Relaxed point defects in LiAlO2 (R-3m)

Each is one defect in a periodic cell, named by the atoms that it adds and removes. Nearby atoms may have rearranged, and its site needn't be the most stable one. Unless it was free, the lattice is the bulk crystal's, which may come from another functional.

One O vacancy (Al32Li32O63), relaxed in r2SCAN:
127
Lattice="11.1873 0 0 -16.781 9.6885 0 5.5937 -3.2295 9.4405" pbc="T T T"
Li 5.594 -0.001 0.004
Li -4.197 2.423 0.001
Li -1.394 2.423 0.005
Li 1.394 2.423 0.005
Li 4.197 2.423 0.001
Li -8.392 4.845 0.004
Li -5.594 4.843 0.001
Li -2.796 4.845 0.004
Li 0 4.845 0.004
Li -12.585 7.266 0.004
Li -9.789 7.266 0.004
Li -6.995 7.269 0.005
Li -4.192 7.269 0.005
Li -13.985 9.685 0.005
Li -8.389 9.685 0.005
O -1.409 0.814 1.326
O 1.409 0.814 1.326
O 4.196 0.807 1.346
O 6.991 0.807 1.346
O -5.594 3.229 1.344
O -2.797 3.231 1.346
O 2.797 3.231 1.346
O -9.789 5.652 1.346
O -6.993 5.651 1.346
O -4.194 5.651 1.346
O -1.398 5.652 1.346
O -11.187 8.074 1.346
O -5.594 8.061 1.326
O 0 3.222 1.352
O -13.991 8.078 1.352
O -8.384 8.078 1.352
Al 1.369 -0.791 2.366
Al 4.191 -0.808 2.362
Al 6.997 -0.808 2.362
Al 9.818 -0.791 2.366
Al -2.798 1.615 2.36
Al 0 1.581 2.366
Al 2.798 1.615 2.36
Al 5.594 1.614 2.362
Al -6.993 4.037 2.362
Al -4.195 4.037 2.362
Al -1.396 4.033 2.362
Al 1.396 4.033 2.362
Al -11.187 6.459 2.363
Al -8.389 6.463 2.362
Al -5.594 6.458 2.36
Al -2.799 6.463 2.362
O 2.793 0.006 3.383
O 5.594 0 3.38
O 8.394 0.006 3.383
O -4.196 2.423 3.379
O -1.402 2.416 3.383
O 1.402 2.416 3.383
O 4.196 2.423 3.379
O -8.391 4.844 3.38
O -5.594 4.843 3.379
O -2.796 4.844 3.38
O 0 4.843 3.38
O -12.587 7.267 3.38
O -9.788 7.267 3.38
O -6.985 7.266 3.383
O -4.202 7.266 3.383
Li 2.789 -1.61 4.719
Li 5.594 -1.615 4.721
Li 8.398 -1.61 4.719
Li -1.449 0.837 4.736
Li 1.449 0.837 4.736
Li 4.203 0.807 4.722
Li 6.984 0.807 4.722
Li -5.594 3.229 4.719
Li -2.801 3.236 4.722
Li 0 3.221 4.719
Li 2.801 3.236 4.722
Li -6.996 5.645 4.722
Li -4.191 5.645 4.722
Li -9.789 5.652 4.721
Li -1.399 5.652 4.721
Li -5.594 8.015 4.736
O 1.398 -0.807 6.063
O 4.195 -0.806 6.065
O 6.992 -0.806 6.065
O 9.789 -0.807 6.063
O -2.798 1.615 6.066
O 0 1.615 6.063
O 2.798 1.615 6.066
O 5.594 1.615 6.066
O -6.992 4.037 6.066
O -4.195 4.037 6.066
O -1.399 4.036 6.065
O 1.399 4.036 6.065
O -11.187 6.459 6.064
O -8.389 6.459 6.065
O -5.594 6.458 6.066
O -2.798 6.459 6.065
Al 4.195 -2.422 7.081
Al 6.992 -2.422 7.081
Al 9.788 -2.422 7.084
Al 12.587 -2.422 7.084
Al 0 0 7.074
Al 2.798 -0.001 7.084
Al 5.594 0 7.082
Al 8.39 -0.001 7.084
Al -4.196 2.422 7.083
Al -1.398 2.423 7.084
Al 1.398 2.423 7.084
Al 4.196 2.422 7.083
Al -8.391 4.844 7.082
Al -5.594 4.844 7.083
Al -2.796 4.844 7.082
Al 0 4.844 7.081
O 2.796 -1.614 8.097
O 5.594 -1.615 8.097
O 8.391 -1.614 8.097
O 11.187 -1.615 8.097
O -1.398 0.807 8.097
O 1.398 0.807 8.097
O 4.195 0.808 8.099
O 6.992 0.808 8.099
O -5.594 3.229 8.099
O -2.797 3.23 8.099
O 0 3.229 8.097
O 2.797 3.23 8.099
O -9.789 5.652 8.097
O -6.992 5.651 8.099
O -4.195 5.651 8.099
O -1.398 5.652 8.097
Li -11.187 6.459 9.434
